Relaxed structures: Fe3Ta on amorphous HfO2

The learned potential PET-MAD made the oxide and the electrode by melting and quenching. DFT then relaxed the atoms toward forces of 0.1 eV/Å.

A periodic stack of oxide and electrode (Fe68Hf42O84Ta23), relaxed in r2SCAN:
217
Lattice="10.5 0 0 0 10.5 0 0 0 25.3738" pbc="T T T"
Hf 5.424 4.112 0.091
Hf 4.2 10.392 0.084
Hf 10.175 8.862 0.249
Hf 0.716 1.367 0.288
O 9.341 2.372 0.727
Hf 7.453 1.394 0.812
O 7.587 5.26 0.792
O 10.292 4.748 1.016
O 5.447 2.236 1.056
O 1.138 7.728 1.237
O 8.755 10.282 1.224
O 0.905 10.138 1.342
O 6.175 10.337 1.596
O 2.053 5.436 1.742
O 9.234 7.592 1.741
O 3.669 9.383 1.776
O 6.561 7.396 1.862
O 1.103 2.409 2.004
O 5.348 4.704 2.089
Hf 0.349 6.273 2.422
Hf 7.833 8.951 2.375
Hf 9.752 3.304 2.599
O 7.596 2.788 2.667
Hf 1.94 8.997 2.684
O 3.759 1.367 2.785
Hf 7.059 5.607 2.844
Hf 5.277 2.863 2.993
O 9.084 5.173 3.288
Hf 4.924 10.205 3.259
O 1.402 0.145 3.726
Hf 2.135 2.168 3.702
O 9.508 1.759 3.909
O 6.506 9.213 3.914
O 0.846 3.853 4.009
O 1.005 7.501 3.968
O 9.137 9.28 3.975
O 5.983 1.294 4.104
O 3.599 8.962 4.276
O 3.822 3.287 4.386
O 6.524 4.176 4.478
O 7.322 6.814 4.471
Hf 10.236 0.187 4.871
Hf 7.643 2.246 4.868
O 4.714 6.004 5.187
Hf 7.674 8.804 5.5
O 1.355 1.734 5.606
O 8.999 3.563 5.719
O 8.236 0.413 5.83
Hf 8.293 5.505 5.795
Hf 4.174 7.738 5.759
Hf 4.768 4.216 5.95
O 9.094 7.429 5.965
Hf 0.66 3.698 6.106
Hf 0.604 7.529 6.09
O 0.727 9.582 6.256
O 6.271 2.666 6.411
O 2.463 7.046 6.449
O 5.814 8.741 6.368
O 2.711 4.25 6.523
O 10.431 5.532 6.54
Ta 1.707 1.032 7.516
Fe 8.181 0.06 7.84
Fe 8.695 7.614 7.89
Fe 10.366 9.514 8.045
Ta 6.407 8.219 8.216
Ta 6.629 2.649 8.309
Fe 7.12 5.622 8.265
Fe 2.554 7.525 8.268
Ta 2.745 3.889 8.473
Fe 4.131 9.42 8.471
Fe 0.582 2.816 8.558
Ta 9.919 5.086 8.641
Fe 4.131 1.714 8.785
Fe 4.605 6.629 9.014
Fe 6.071 0.117 9.278
Fe 2.047 9.879 9.337
Fe 5.158 4.298 9.386
Fe 10.247 0.817 9.494
Ta 0.311 7.656 9.623
Fe 7.93 1.321 10.064
Fe 2.166 5.888 10.085
Fe 8.377 6.801 10.145
Ta 8.408 9.299 10.121
Fe 9.561 2.911 10.303
Fe 7.653 4.184 10.264
Ta 2.258 1.573 10.506
Fe 3.069 8.233 10.513
Fe 1.177 3.772 10.649
Fe 5.545 8.423 10.612
Fe 6.317 6.123 10.728
Fe 5.633 2.178 10.753
Fe 4.154 10.429 10.778
Fe 0.428 9.707 11.087
Fe 3.632 3.646 11.16
Fe 10.295 5.628 11.157
Ta 4.107 6.17 11.638
Ta 6.396 10.484 11.985
Fe 8.062 2.416 12.138
Fe 0.218 1.345 12.26
Fe 5.975 4.008 12.276
Fe 8.101 5.611 12.265
Fe 9.483 7.819 12.342
Ta 1.545 7.601 12.375
Fe 8.793 10.383 12.376
Fe 1.861 5.072 12.486
Fe 7.117 8.032 12.48
Fe 2.421 10.28 12.495
Fe 10.142 3.605 12.645
Fe 4.354 8.709 12.857
Fe 2.023 2.76 13.002
Ta 4.311 1.704 13.129
Fe 3.885 4.327 13.572
Fe 10.275 5.695 13.597
Fe 0.229 9.603 13.599
Ta 5.86 6.251 13.919
Fe 6.801 1.672 13.955
Fe 3.18 6.617 14.011
Ta 8.05 4.052 14.216
Fe 6.24 9.755 14.516
Ta 9.204 1.148 14.614
Fe 8.319 6.721 14.565
Fe 2.294 8.805 14.602
Fe 8.599 9.023 14.573
Ta 1.644 0.85 14.815
Fe 5.681 3.626 14.927
Fe 1.795 4.853 14.87
Fe 0.254 3.069 14.973
Fe 0.268 7.526 15.011
Fe 3.955 10.435 14.999
Fe 4.503 8.114 15.308
Fe 3.268 2.828 15.416
Fe 5.542 1.397 15.878
Fe 4.262 5.247 15.895
Ta 9.876 5.157 16.073
Fe 6.763 8.01 16.214
Fe 2.543 6.837 16.303
Fe 10.472 9.641 16.266
Fe 7.772 10.368 16.533
Ta 7.933 2.768 16.616
Ta 6.898 5.495 16.653
Fe 9.054 7.691 16.818
Ta 0.501 1.715 17.093
Fe 1.907 4.006 17.084
Fe 5.239 9.786 17.092
Fe 4.984 3.444 17.348
Ta 2.401 9.13 17.3
Ta 3.332 1.249 17.38
Fe 0.635 6.524 17.448
Fe 4.62 7.467 17.456
Fe 6.403 1.307 17.965
Ta 3.463 5.459 18.446
O 8.949 3.398 18.662
O 7.115 5.58 18.655
O 10.358 6.19 19.136
O 2.1 8.606 19.246
Hf 0.199 4.224 19.268
O 4.791 6.941 19.297
Hf 6.956 7.582 19.255
O 3.509 1.648 19.366
Hf 7.019 3.698 19.391
O 4.836 4.123 19.411
O 8.657 8.813 19.497
O 6.958 1.496 19.704
Hf 0.083 8.117 19.659
Hf 1.726 0.466 19.875
O 5.874 9.204 20.032
O 1.253 2.498 20.238
O 2.399 5.379 20.269
Hf 5.054 0.615 20.401
Hf 3.169 3.393 20.471
Hf 8.3 0.076 20.611
Hf 3.94 8.163 20.72
O 3.318 10.134 20.816
O 7.522 6.631 21.022
O 0.492 9.719 21.001
O 9.531 1.412 21.171
O 0.021 4.422 21.321
O 7.038 3.8 21.398
O 10.388 7.097 21.453
O 4.393 2.196 21.631
O 6.647 0.622 21.871
O 4.551 6.448 21.949
O 2.397 7.824 22.07
Hf 1.384 5.857 22.234
O 8.305 9.237 22.154
Hf 0.248 2.649 22.261
Hf 6.318 5.586 22.316
O 2.355 3.813 22.367
O 4.832 9.008 22.382
O 1.815 1.148 22.531
Hf 8.888 7.392 22.782
Hf 1.364 9.586 22.922
Hf 6.894 2.375 23.026
O 8.927 2.908 23.208
O 6.653 7.481 23.193
Hf 6.591 9.576 23.317
O 5.461 3.847 23.357
Hf 3.345 2.308 23.51
O 7.984 5.628 23.682
Hf 4.04 7.548 23.71
O 0.107 5.36 23.826
O 0.162 8.107 23.759
O 4.961 1.051 23.924
O 2.525 6.17 24.012
O 0.096 0.02 24.277
O 7.437 0.674 24.323
O 2.906 9.218 24.297
O 0.848 3.002 24.39
O 8.308 8.358 24.702
Hf 9.082 4.214 24.781
O 5.18 6.08 24.774
O 7.193 3.135 24.95
O 5.419 8.774 24.911
O 3.456 3.722 25.073
O 2.689 1.201 25.175
Hf 1.739 4.819 25.29
Hf 6.922 6.985 25.276

A periodic stack of oxide and electrode (Fe68Hf42O84Ta23), relaxed in r2SCAN:
217
Lattice="10.5 0 0 0 10.5 0 0 0 25.2523" pbc="T T T"
O 2.748 4.461 0.194
O 1.292 6.797 0.376
Hf 6.127 3.516 0.494
Hf 5.623 7.678 0.543
Hf 5.314 0.467 0.606
O 8.065 4.201 0.697
O 3.823 6.668 0.782
O 1.222 9.327 0.843
O 4.088 9.227 0.924
O 6.783 9.467 0.987
O 1.822 1.62 1.2
O 4.523 2.388 1.294
O 9.678 5.954 1.447
O 9.322 8.751 1.448
Hf 10.316 0.15 1.546
Hf 10.02 3.948 1.475
O 7.155 6.879 1.645
O 5.377 4.754 2.032
Hf 0.393 7.567 2.026
Hf 3.396 5.02 2.084
O 10.048 2.13 2.35
O 6.908 2.791 2.521
O 5.349 0.398 2.644
O 1.27 4.139 2.571
O 8.486 0.205 2.781
Hf 7.699 8.73 2.898
O 2.213 8.277 2.99
Hf 7.179 5.16 3.09
Hf 3.832 9.527 3.096
Hf 1.793 2.125 3.206
O 0.841 0.252 3.413
O 5.455 8.354 3.357
Hf 5.207 2.228 3.544
O 8.994 4.112 3.501
O 3.507 3.471 3.564
Hf 8.391 1.958 3.69
O 3.598 6.096 3.671
O 0.727 6.423 3.719
O 3.379 0.954 3.974
O 7.714 6.814 4.024
O 9.612 8.565 4.004
O 6.008 4.445 4.52
Hf 0.294 4.693 4.666
O 6.697 1.516 4.8
Hf 2.342 7.274 4.824
O 1.016 2.77 4.983
O 7.297 9.166 4.972
O 3.553 9.044 5.084
Hf 0.071 10.039 5.157
Hf 4.162 4.703 5.255
O 9.209 1.157 5.418
O 2.061 5.28 5.577
Hf 5.518 8.251 5.561
Hf 8.712 7.518 5.725
O 9.506 5.635 5.815
O 4.394 2.613 5.884
O 4.223 6.678 5.946
O 0.876 8.228 5.91
O 1.603 0.454 6.204
Hf 3.661 0.679 6.161
Hf 7.4 0.331 6.412
O 5.399 10.186 6.367
O 6.836 6.918 6.509
O 9.123 9.502 6.576
Ta 1.165 2.337 7.125
Fe 9.293 2.045 7.446
Fe 9.471 4.495 7.449
Fe 2.27 4.688 7.371
Fe 0.807 7.711 7.763
Fe 4.382 6.189 7.878
Ta 4.282 3.198 7.959
Fe 2.039 9.828 8.11
Fe 7.266 2.888 8.175
Fe 6.933 7.994 8.164
Ta 7.084 5.469 8.265
Fe 9.254 6.743 8.292
Fe 4.909 9.535 8.328
Ta 9.324 9.336 8.579
Fe 3.256 1.145 8.851
Fe 0.811 5.412 8.852
Fe 8.37 1.04 9.436
Fe 2.004 3.209 9.368
Fe 0.403 1.039 9.575
Fe 10.027 3.238 9.555
Ta 2.632 7.47 9.561
Fe 3.446 5.199 9.776
Fe 6.862 9.649 9.847
Ta 5.639 1.54 9.94
Fe 5.624 4.284 9.868
Fe 9.221 5.344 10.147
Ta 5.474 7.207 10.096
Fe 0.017 7.46 10.135
Fe 7.986 7.469 10.31
Fe 1.238 9.526 10.273
Fe 7.78 3.186 10.51
Ta 3.971 9.633 10.675
Fe 2.576 1.081 11.091
Ta 1.155 5.292 11.298
Fe 7.233 5.387 11.373
Ta 3.591 3.352 11.478
Ta 9.176 9.392 11.522
Fe 9.418 1.664 11.56
Fe 0.988 2.724 11.641
Fe 7.326 0.772 11.874
Fe 4.978 5.456 12.049
Fe 6.131 3.231 12.204
Fe 9.457 6.893 12.204
Fe 1.402 7.917 12.155
Fe 6.119 9.239 12.223
Fe 0.723 0.187 12.336
Fe 4.104 7.692 12.357
Ta 9.347 4.199 12.554
Ta 4.968 0.98 12.774
Fe 6.657 7.076 12.917
Fe 2.802 5.786 12.977
Fe 2.853 9.718 13.202
Fe 9.079 0.132 13.736
Ta 2.499 1.778 13.678
Fe 10.417 2.116 13.748
Fe 7.854 2.372 13.67
Fe 4.157 4.029 13.935
Fe 1.508 4.003 14.01
Fe 6.709 4.659 14.109
Fe 10.471 8.474 14.113
Fe 0.56 6.136 14.197
Fe 8.623 6.161 14.193
Fe 4.754 6.289 14.389
Fe 2.562 7.663 14.445
Fe 7.949 8.581 14.369
Ta 5.084 8.839 14.626
Fe 5.487 2.505 14.787
Fe 0.938 0.011 14.875
Ta 6.859 0.415 15.224
Fe 9.583 3.957 15.17
Fe 3.981 0.707 15.401
Fe 2.909 5.434 15.593
Fe 6.691 6.768 15.61
Fe 9.141 1.554 15.72
Fe 3.316 3.075 16.12
Fe 2.668 9.386 16.066
Ta 0.977 2.144 16.157
Fe 7.302 2.972 16.166
Ta 9.511 9.801 16.337
Fe 8.087 5.135 16.415
Ta 9.57 7.056 16.497
Fe 1.54 7.27 16.616
Ta 5.482 4.686 16.783
Ta 4.057 7.364 16.775
Ta 1.001 4.748 16.922
Ta 6.958 8.67 17.042
Fe 5.331 1.95 17.185
Fe 4.87 10.064 17.394
Fe 2.747 0.923 17.501
Fe 9.126 3.182 17.591
Fe 7.454 0.846 17.66
O 9.415 7.38 18.484
O 5.832 5.072 18.73
Hf 7.776 6.063 18.825
O 6.825 7.892 18.876
Hf 0.847 2.451 19.138
O 1.313 4.481 19.101
O 4.621 9.893 19.328
O 9.375 2.314 19.411
O 2.348 0.994 19.48
Hf 0.434 6.387 19.508
Hf 4.387 1.342 19.768
O 9.326 5.122 19.835
O 8.374 10.237 20.139
Hf 6.389 9.352 20.217
O 3.981 3.464 20.253
O 2.28 6.488 20.553
Hf 5.654 4.496 20.674
Hf 8.167 1.666 20.923
O 7.13 5.957 20.853
O 6.15 0.74 20.994
O 1.417 9.203 21.048
O 1.451 2.641 21.102
O 9.928 7.23 21.135
Hf 2.373 4.394 21.175
O 4.94 8.201 21.293
O 6.595 3.022 21.508
Hf 9.604 9.164 21.494
O 10.254 0.755 21.716
Hf 1.89 0.6 21.783
O 3.841 1.178 21.82
Hf 2.963 7.976 21.766
O 7.524 8.552 21.786
Hf 9.084 5.32 21.907
O 0.627 5.071 22.05
O 4.679 5.582 22.06
O 9.138 3.258 22.204
Hf 6.332 7.17 22.553
O 8.005 0.995 22.903
Hf 5.598 1.457 22.971
O 2.651 4.042 23.149
O 7.518 5.565 23.182
O 2.576 9.347 23.262
O 2.487 6.719 23.398
O 9.522 9.19 23.422
Hf 9.922 1.909 23.474
O 1.417 1.482 23.593
O 5.978 10.136 23.799
O 9.765 6.104 23.868
O 4.767 7.522 23.898
O 4.982 3.41 24.007
Hf 1.074 5.334 24.05
Hf 4.159 5.389 24.058
O 4.028 1.024 24.385
O 7.279 7.835 24.384
Hf 7.933 9.915 24.36
Hf 2.74 2.425 24.844
O 0.175 3.548 24.822
O 6.695 1.694 25.041
O 5.972 5.57 25.023
Hf 2.579 8.313 24.996
O 9.378 0.823 25.147
Hf 8.173 6.111 25.096

A periodic stack of oxide and electrode (Fe68Hf42O84Ta23), relaxed in r2SCAN:
217
Lattice="10.5 0 0 0 10.5 0 0 0 25.1035" pbc="T T T"
O 9.438 0.626 0.295
O 8.185 5.884 0.415
O 7.32 9.436 0.488
O 2.342 5.217 0.573
Hf 7.874 3.948 0.666
Hf 4.321 5.65 0.71
O 9.57 8.034 0.657
Hf 1.041 7.106 0.923
O 3.152 7.539 0.871
O 5.488 1.421 1.152
Hf 7.718 7.607 1.297
O 10.309 3.392 1.468
Hf 3.551 1.992 1.658
O 3.093 10.472 1.685
O 0.964 0.907 1.854
O 5.658 7.081 1.862
Hf 4.442 8.885 1.867
O 7.754 2.501 2.015
O 4.478 4.121 1.997
Hf 9.545 1.4 2.307
O 0.321 5.904 2.406
O 0.757 8.379 2.666
O 2.335 3.084 2.845
O 5.605 9.938 3.002
O 8.114 0.249 3.15
Hf 6.362 1.419 3.078
O 7.569 5.268 3.091
O 8.264 7.871 3.216
Hf 1.691 10.03 3.263
Hf 0.72 4.111 3.393
O 4.372 1.813 3.553
O 3.403 8.628 3.563
O 9.574 2.87 3.844
Hf 3.964 3.985 3.949
Hf 10.198 7.178 3.965
O 10.462 0.345 4.067
Hf 6.396 6.631 4.055
O 6.209 3.282 4.336
O 2.296 5.179 4.332
O 4.629 5.892 4.502
O 9.986 5.281 4.743
Hf 8.153 4.235 4.797
Hf 8.023 9.558 4.841
O 2.627 0.104 4.931
Hf 4.619 9.72 4.947
O 6.429 0.489 5.042
O 6.351 8.402 5.024
O 1.169 2.92 5.265
O 1.193 7.566 5.314
Hf 9.917 1.665 5.613
O 9.253 8.042 5.574
O 7.113 5.767 5.709
Hf 2.925 6.636 5.749
O 8.018 2.45 5.797
O 3.965 3.206 5.88
Hf 5.958 2.207 6.137
Hf 2.559 1.67 6.233
O 4.069 8.252 6.2
O 8.866 0.062 6.316
O 4.492 0.673 6.478
Fe 0.355 4.419 6.508
O 0.757 1.133 7.066
Ta 0.052 7.523 7.141
Fe 8.503 3.16 7.663
Ta 6.819 5.644 7.721
Ta 3.832 4.075 7.773
Fe 5.309 8.095 7.802
Fe 9.06 0.654 8.235
Fe 1.618 5.672 8.184
Fe 6.12 3.403 8.286
Fe 9.452 5.29 8.301
Ta 4.676 0.333 8.462
Ta 0.642 2.869 8.532
Fe 2.211 8.168 8.546
Fe 1.501 10.498 8.51
Fe 8.264 7.556 8.559
Fe 4.04 6.417 8.844
Fe 2.878 2.063 8.874
Fe 6.991 1.488 9.112
Fe 10.016 9.273 9.291
Fe 6.86 9.391 9.271
Fe 0.056 7.107 9.671
Fe 7.609 4.032 9.915
Fe 4.803 2.469 10.049
Fe 2.796 4.534 10.021
Fe 5.359 4.861 9.976
Fe 9.211 2.447 10.155
Fe 6.413 7.077 10.218
Fe 0.282 4.856 10.4
Ta 4.299 8.513 10.385
Fe 0.495 0.847 10.484
Fe 8.537 6.036 10.521
Fe 3.198 0.323 10.572
Fe 2.11 6.738 10.602
Fe 1.606 9.046 10.726
Fe 5.707 0.333 10.885
Ta 8.329 0.196 10.986
Fe 8.627 8.273 11.028
Fe 2.463 2.526 11.121
Fe 4.183 6.232 11.533
Fe 6.886 2.505 11.614
Fe 0.426 2.902 11.868
Fe 4.259 3.942 11.934
Fe 9.029 4.143 12.021
Fe 6.551 8.914 12.013
Fe 4.397 1.652 12.31
Fe 0.009 9.6 12.283
Ta 6.546 5.081 12.351
Ta 10.34 7.027 12.434
Ta 1.818 4.962 12.545
Fe 4.21 9.839 12.637
Fe 9.412 1.416 12.833
Ta 1.877 0.705 12.887
Fe 7.886 6.963 12.991
Ta 2.656 7.862 13.046
Fe 5.398 7.316 13.253
Ta 6.591 0.706 13.466
Fe 2.924 2.955 13.784
Fe 7.847 3.138 13.849
Fe 5.436 3.209 13.826
Ta 8.667 9.335 13.831
Fe 9.237 5.144 14.115
Ta 4.049 5.428 14.229
Ta 0.151 3.081 14.461
Fe 4.313 1.053 14.649
Fe 1.072 6.18 14.657
Fe 0.604 8.541 14.707
Fe 0.268 0.396 14.805
Fe 4.854 9.095 14.817
Fe 2.675 9.831 14.83
Fe 6.934 7.895 15.015
Fe 8.604 1.27 15.214
Ta 6.585 5.321 15.367
Fe 6.436 2.26 15.694
Fe 2.17 4.377 15.747
Ta 9.169 6.967 15.651
Fe 2.231 1.708 15.755
Fe 4.236 3.186 16.029
Ta 2.915 7.443 15.959
Fe 6.712 10.208 16.029
Fe 8.495 3.701 16.191
Fe 9.315 9.744 16.405
Fe 0.042 4.874 16.655
Fe 5.314 7.69 16.714
Fe 10.246 2.018 16.82
Fe 4.475 5.433 16.862
Ta 1.374 9.949 16.879
Ta 4.73 0.714 17.086
Fe 0.649 7.474 17.081
Ta 7.556 8.322 17.481
Fe 6.054 3.615 17.587
Ta 7.708 1.331 17.714
O 0.708 5.974 18.295
Hf 2.37 4.775 18.449
O 1.1 0.099 18.774
O 4.406 4.878 18.834
Hf 9.784 9.745 19.003
O 4.084 0.424 19.097
O 7.145 2.941 19.135
O 1.538 3.081 19.206
Hf 5.449 6.509 19.343
Hf 9.507 6.428 19.376
O 8.301 8.292 19.416
O 8.03 0.425 19.472
O 9.624 4.316 19.505
O 3.948 7.797 19.565
O 7.399 5.794 19.707
Hf 2.315 1.31 19.815
Hf 5.566 1.84 19.974
O 0.233 7.951 20.097
O 2.024 5.228 20.546
Hf 4.256 9.346 20.618
Hf 7.926 4.132 20.711
O 5.891 0.139 20.94
O 6.334 8.037 20.928
O 3.827 2.19 21.001
Hf 0.518 3.783 20.964
Hf 7.629 9.656 21.017
O 2.38 9.953 21.004
O 9.64 10.051 21.045
O 4.751 5.896 21.351
O 1.36 1.944 21.482
O 6.463 2.9 21.506
O 9.584 5.482 21.588
O 9.261 2.76 21.659
Hf 0.696 8.915 21.781
Hf 2.941 5.655 22.249
O 4.586 8.736 22.522
O 7.122 5.19 22.618
Hf 5.889 7.032 22.621
O 2.135 7.521 22.6
O 1.518 4.193 22.84
Hf 2.866 2.183 22.932
O 9.779 7.909 22.879
O 7.717 0.019 23.065
O 3.941 4.013 23.16
Hf 5.84 3.487 23.3
O 10.428 10.388 23.292
Hf 9.167 1.788 23.369
O 4.907 1.629 23.512
Hf 8.99 6.076 23.455
O 2.673 0.173 23.623
O 7.497 7.63 23.734
O 0.562 2.151 23.945
O 4.345 6.594 23.927
Hf 3.225 8.641 24.029
O 9.235 3.893 24.186
O 7.332 2.32 24.341
Hf 8.998 9.256 24.258
O 0.236 5.962 24.54
Hf 6.146 0.452 24.596
Hf 0.851 3.998 24.886
O 1.337 8.912 24.942
Hf 1.148 0.456 24.968
O 4.8 9.485 25.017
O 2.574 2.479 25.07
O 5.989 4.521 25.086

A periodic stack of oxide and electrode (Fe68Hf42O84Ta23), relaxed in r2SCAN:
217
Lattice="10.5 0 0 0 10.5 0 0 0 24.8447" pbc="T T T"
Hf 3.309 8.821 0.29
Hf 8.337 9.345 0.282
Hf 5.514 6.479 0.581
O 9.934 8.036 0.566
O 2.097 0.039 0.651
O 4.622 10.17 1.006
O 2.052 2.676 1.108
O 1.543 5.29 1.057
O 7.082 5.332 1.093
O 7.051 0.453 1.234
O 6.828 8.203 1.151
O 1.814 7.769 1.331
O 4.56 2.108 1.454
O 10.142 2.067 1.516
O 9.527 4.692 1.452
O 4.133 4.966 1.503
O 4.255 7.6 1.706
O 9.259 9.933 2.043
Hf 2.988 0.813 2.34
Hf 0.645 3.748 2.299
Hf 8.49 1.316 2.5
Hf 5.369 3.541 2.613
Hf 2.785 6.396 2.644
Hf 0.05 8.425 2.561
Hf 5.966 9.47 2.56
O 7.323 3.081 2.691
Hf 8.112 5.166 3.034
O 1.446 9.914 3.044
O 8.975 7.04 3.107
O 5.867 5.362 3.304
O 2.212 4.525 3.43
O 4.223 10.185 3.509
O 7.234 0.144 3.665
O 1.919 1.866 3.651
O 1.142 7.019 3.694
O 9.699 4.008 3.844
O 5.973 8.236 4.086
O 4.654 2.794 4.25
O 9.568 1.252 4.297
O 3.573 7.103 4.42
O 9.82 9.185 4.626
Hf 0.867 0.133 4.834
O 7.61 5.745 4.966
Hf 2.645 3.186 5.117
Hf 8.698 7.409 5.135
Hf 5.395 5.771 5.233
Hf 4.457 9.015 5.313
Hf 8.089 0.066 5.466
Hf 1.85 6.267 5.563
O 2.515 9.737 5.639
Hf 9.795 3.026 5.683
O 3.519 4.979 5.682
O 5.81 0.068 5.789
O 7.738 2.129 5.769
O 1.088 4.335 5.825
O 10.239 6.441 5.842
O 1.01 1.895 5.906
Hf 5.69 2.148 6.2
O 5.878 4.168 6.338
O 7.711 8.741 6.253
O 5.242 7.353 6.424
O 3.61 2.083 6.505
Fe 1.994 9.523 7.478
Fe 0.408 1.449 7.739
Fe 8.333 1.616 7.664
Fe 6.114 10.044 7.668
Fe 1.248 4.381 7.798
Ta 10.012 6.277 7.803
Fe 8.151 8.033 7.953
Fe 1.772 7.243 8.143
Fe 5.636 4.049 8.224
Fe 9.549 3.677 8.269
Ta 5.696 7.538 8.303
Ta 3.375 2.161 8.469
Ta 10.075 9.46 8.461
Fe 5.656 1.399 8.961
Fe 3.398 4.814 8.983
Ta 3.924 9.693 9.02
Ta 7.607 5.725 9.236
Fe 7.758 0.003 9.271
Fe 7.496 2.997 9.4
Fe 3.603 7.161 9.496
Fe 1.58 0.497 9.634
Fe 1.36 3.002 9.675
Fe 1.378 5.591 9.894
Ta 9.594 1.549 9.981
Fe 9.786 7.144 10.226
Fe 5.318 5.327 10.305
Fe 7.793 8.368 10.315
Fe 5.032 3.13 10.404
Ta 1.563 8.371 10.42
Ta 9.739 4.461 10.562
Fe 5.862 9.88 10.593
Fe 5.462 7.488 10.895
Fe 10.036 9.774 10.9
Ta 3.712 1.032 11.307
Fe 6.615 1.617 11.267
Fe 2.951 3.587 11.46
Fe 7.098 3.997 11.567
Fe 0.843 1.976 11.73
Fe 7.478 6.38 11.72
Fe 3.848 8.942 11.683
Ta 3.127 6.146 11.794
Fe 7.969 10.357 11.874
Fe 8.868 2.621 12.184
Fe 0.574 6.498 12.226
Fe 1.545 10.319 12.23
Fe 1.022 4.221 12.732
Fe 9.119 5.205 12.702
Fe 5.538 5.453 12.725
Ta 9.336 8.137 12.742
Fe 6.446 8.383 12.718
Fe 5.687 0.091 12.981
Fe 2.068 8.205 13.075
Fe 9.884 0.559 13.193
Ta 5.173 2.864 13.191
Ta 2.232 1.934 13.806
Fe 3.411 4.477 13.79
Fe 3.434 9.938 13.825
Fe 7.574 1.625 13.854
Fe 4.384 7.103 13.994
Fe 7.512 4.102 14.072
Fe 7.784 9.634 14.175
Fe 10.031 2.776 14.315
Fe 1.962 6.1 14.265
Ta 7.205 6.825 14.607
Fe 0.564 7.758 14.728
Fe 1.04 10.144 14.67
Ta 9.842 5.459 14.838
Fe 4.684 1.04 14.854
Fe 5.372 4.993 15.107
Fe 5.467 8.993 15.081
Fe 1.454 4.074 15.386
Fe 9.118 8.207 15.491
Fe 9.299 0.293 15.574
Fe 6.166 2.834 15.697
Ta 2.913 8.306 15.684
Fe 6.729 0.496 15.817
Ta 3.578 3.044 15.966
Fe 2.854 0.426 16.189
Fe 3.388 5.719 16.236
Ta 8.457 2.501 16.352
Fe 7.573 4.894 16.437
Ta 0.843 1.765 16.597
Fe 0.259 9.312 16.749
Fe 5.489 6.934 16.773
Ta 1.054 6.453 16.882
Ta 7.391 8.997 16.871
Fe 10.297 4.324 16.97
Fe 8.832 6.591 17.133
Fe 4.52 9.64 17.165
Fe 5.18 1.415 17.324
Ta 5.653 4.032 17.696
O 9.792 2.704 18.096
O 0.972 8.034 18.233
O 1.509 1.498 18.61
O 10.276 5.619 18.578
O 3.751 4.019 18.821
O 3.573 8.801 18.823
O 7.309 9.146 18.914
Hf 1.833 9.807 18.891
Hf 8.575 4.246 19.046
O 5.471 7.11 18.977
O 5.021 0.574 19.118
Hf 3.406 2.077 19.145
Hf 7.444 7.052 19.264
O 6.642 3.667 19.425
O 10.316 10.28 19.416
O 8.212 1.311 19.503
Hf 3.846 5.879 19.467
Hf 5.306 9.092 19.741
Hf 10.375 1.802 19.9
Hf 0.474 6.946 19.994
Hf 6.38 1.782 20.112
O 2.114 5.925 20.31
Hf 8.599 9.918 20.357
O 7.984 5.58 20.473
O 9.156 7.942 20.518
O 2.785 0.396 20.591
O 9.668 3.522 20.715
O 1.399 8.617 20.697
O 4.474 2.473 20.966
O 1.595 2.754 20.986
O 4.841 5.283 21.067
O 6.573 10.356 21.109
O 6.722 7.774 21.223
O 4.328 8.644 21.455
O 9.439 0.796 21.636
O 10.339 5.963 21.654
O 6.926 2.568 21.934
Hf 2.534 9.316 22.062
Hf 0.548 4.095 22.177
Hf 8.425 6.626 22.2
Hf 3.023 1.741 22.261
Hf 5.571 4.144 22.414
Hf 6.014 8.984 22.693
O 1.587 0.399 22.945
Hf 8.319 1.593 23.098
O 7.209 5.212 23.087
O 4.226 0.075 23.258
O 1.813 5.29 23.406
O 7.91 8.237 23.383
O 1.78 2.838 23.509
O 9.69 3.125 23.503
O 4.363 2.74 23.607
O 2.032 8.114 23.629
O 6.952 0.077 23.673
O 9.521 5.915 23.909
O 4.677 5.221 23.963
O 4.907 7.954 24.079
O 9.512 0.428 24.338
O 7.152 2.685 24.542
Hf 0.788 6.715 24.579
Hf 5.499 1.193 24.713
Hf 0.813 1.365 24.686
Hf 2.999 4.176 24.689
Hf 8.365 4.406 24.674
